Relaxed point defects in Fe5Co4 (I4/mmm)

Each is one defect in a periodic cell, named by the atoms that it adds and removes. Nearby atoms may have rearranged, and its site needn't be the most stable one. Unless it was free, the lattice is the bulk crystal's, which may come from another functional.

Ti in place of one Fe atom (Co32Fe39Ti, net moment 166.7 μB), relaxed in r2SCAN:
72
Lattice="8.5232 0 -5.6498 0 -8.5232 -5.6498 -8.5232 0 -5.6498" pbc="T T T"
Fe -2.815 -8.521 -14.119
Fe 0.003 -8.521 -14.106
Fe 2.822 -8.521 -14.119
Fe 0.004 -5.703 -14.119
Fe -4.258 -7.072 -12.711
Co -1.419 -7.099 -12.708
Co 1.426 -7.099 -12.708
Fe 4.265 -7.072 -12.711
Fe -1.445 -4.26 -12.711
Fe 1.452 -4.26 -12.711
Ti -8.52 -8.521 -11.298
Fe -5.691 -8.521 -11.298
Fe -2.809 -8.521 -11.298
Fe 0.003 -8.521 -11.298
Fe 2.816 -8.521 -11.298
Fe 5.698 -8.521 -11.298
Co -5.676 -5.677 -11.298
Co -2.837 -5.681 -11.298
Fe 0.003 -5.708 -11.298
Co 2.844 -5.681 -11.298
Co -2.84 -2.842 -11.298
Fe 0.003 -2.826 -11.298
Co -7.079 -7.08 -9.865
Fe -4.258 -7.072 -9.886
Co -1.419 -7.099 -9.889
Co 1.426 -7.099 -9.889
Fe 4.265 -7.072 -9.886
Co 7.086 -7.08 -9.865
Fe -4.258 -4.26 -9.889
Fe -1.445 -4.26 -9.886
Fe 1.452 -4.26 -9.886
Fe 4.265 -4.26 -9.889
Co -1.438 -1.439 -9.865
Co 1.444 -1.439 -9.865
Fe -2.815 -8.521 -8.478
Fe 0.003 -8.521 -8.49
Fe 2.822 -8.521 -8.478
Co -5.671 -5.672 -8.466
Co -2.845 -5.673 -8.482
Fe 0.004 -5.703 -8.478
Co 2.852 -5.672 -8.481
Co 5.678 -5.673 -8.465
Co -5.671 -2.847 -8.482
Co -2.845 -2.847 -8.465
Fe 0.004 -2.816 -8.469
Co 2.852 -2.847 -8.465
Co 5.678 -2.847 -8.482
Co -1.437 -7.08 -7.082
Co 1.444 -7.08 -7.082
Fe -4.258 -4.26 -7.058
Fe -1.445 -4.26 -7.061
Fe 1.452 -4.26 -7.061
Fe 4.265 -4.26 -7.058
Co -7.079 -1.439 -7.082
Fe -4.258 -1.447 -7.061
Co -1.419 -1.421 -7.058
Co 1.426 -1.421 -7.058
Fe 4.265 -1.447 -7.061
Co 7.086 -1.439 -7.082
Co -2.84 -5.678 -5.649
Fe 0.004 -5.693 -5.648
Co -5.676 -2.842 -5.648
Co -2.837 -2.839 -5.649
Fe 0.004 -2.811 -5.648
Co 2.844 -2.838 -5.649
Fe -1.445 -4.26 -4.237
Fe 1.452 -4.26 -4.237
Fe -4.258 -1.447 -4.237
Co -1.419 -1.421 -4.239
Co 1.426 -1.421 -4.239
Fe 4.265 -1.447 -4.236
Fe 0.004 -2.816 -2.828

Ti in place of one Co atom (Co31Fe40Ti, net moment 166.9 μB), relaxed in r2SCAN:
72
Lattice="8.5232 0 -5.6498 0 -8.5232 -5.6498 -8.5232 0 -5.6498" pbc="T T T"
Fe -0.003 -5.71 -14.121
Fe -4.232 -7.101 -12.743
Co -1.421 -7.102 -12.71
Co 1.42 -7.103 -12.713
Fe 4.262 -7.075 -12.708
Fe -1.445 -4.261 -12.712
Fe 1.448 -4.261 -12.708
Fe 0.001 -8.522 -11.3
Fe 2.813 -8.522 -11.3
Fe 5.708 -8.522 -11.3
Co -2.834 -5.681 -11.3
Fe 0.002 -5.71 -11.3
Co 2.84 -5.683 -11.3
Fe 0.001 -2.816 -11.3
Co -7.131 -7.131 -9.863
Fe -4.232 -7.101 -9.856
Co -1.421 -7.102 -9.889
Co 1.42 -7.103 -9.887
Fe 4.262 -7.075 -9.892
Co 7.103 -7.104 -9.887
Fe -1.445 -4.261 -9.887
Fe 1.448 -4.261 -9.892
Fe 4.263 -4.26 -9.892
Fe -4.23 -4.23 -9.856
Co -1.422 -1.422 -9.89
Co 1.419 -1.42 -9.887
Co -5.68 -5.68 -8.459
Co -2.834 -5.682 -8.468
Fe -0.003 -5.71 -8.478
Co 2.844 -5.68 -8.49
Co 5.689 -5.682 -8.481
Co -5.682 -2.834 -8.468
Co -2.833 -2.833 -8.467
Fe -0.005 -2.812 -8.48
Co 2.842 -2.834 -8.481
Co 5.69 -2.833 -8.483
Fe -2.812 -0.005 -8.48
Fe -0.012 -0.012 -8.463
Fe 2.813 -0.003 -8.471
Co -1.42 -7.104 -7.063
Co 1.393 -7.131 -7.087
Fe -4.26 -4.26 -7.057
Fe -1.448 -4.259 -7.061
Fe 1.422 -4.232 -7.093
Fe 4.293 -4.23 -7.094
Co -7.104 -1.42 -7.063
Fe -4.259 -1.448 -7.061
Co -1.421 -1.421 -7.058
Co 1.421 -1.421 -7.06
Fe 4.262 -1.445 -7.062
Co 7.102 -1.422 -7.06
Co -2.841 -5.682 -5.65
Fe -0.012 -5.702 -5.65
Ti 2.817 -5.706 -5.65
Co -5.682 -2.841 -5.65
Co -2.841 -2.841 -5.65
Fe -0.003 -2.81 -5.65
Co 2.842 -2.834 -5.65
Co 5.688 -2.835 -5.65
Fe -5.702 -0.012 -5.65
Fe -2.81 -0.003 -5.65
Fe 8.519 -0.004 -5.65
Fe -1.448 -4.259 -4.238
Fe 1.422 -4.232 -4.207
Fe -4.259 -1.448 -4.238
Co -1.421 -1.421 -4.242
Co 1.421 -1.421 -4.24
Fe 4.262 -1.445 -4.237
Fe -0.005 -2.812 -2.819
Fe -2.812 -0.005 -2.819
Fe -0.012 -0.012 -2.837
Fe 2.813 -0.003 -2.829
